Relaxed surfaces of Mg2Ti5C3 (R-3m)

Miller indices refer to the conventional cell with roughly a = 3.1 Å, c = 52.1 Å. A slab's termination, or an adsorbate's site, needn't be the most stable one. Unless it was free, the lattice is the bulk crystal's, which may come from another functional.

A (0001) slab (3 C, 2 Mg and 5 Ti atoms), relaxed in r2SCAN with the first 3 atoms held:
10
Lattice="3.0932 0 0 -1.5466 2.6788 0 0 0 29.4739" pbc="T T F"
Ti 0 0 12.203
Mg 0 1.786 14.808
Ti 0 0 17.439
Mg 0 0 7.398
Ti 0 1.786 9.95
C 1.547 0.893 11.08
C 1.547 0.893 18.479
Ti 0 1.786 19.77
C 0 0 21.095
Ti 1.547 0.893 22.1

A (0001) slab (3 C, 2 Mg and 5 Ti atoms), relaxed in r2SCAN with the first 4 atoms held:
10
Lattice="3.0932 0 0 -1.5466 2.6788 0 0 0 29.4999" pbc="T T F"
Mg 0 0 12.203
Ti 1.547 0.893 14.834
C 0 1.786 15.876
Ti 0 0 17.176
Ti 0 0 7.372
C 0 1.786 8.47
Ti 1.547 0.893 9.615
C 1.547 0.893 18.476
Ti 0 1.786 19.522
Mg 0 0 22.092
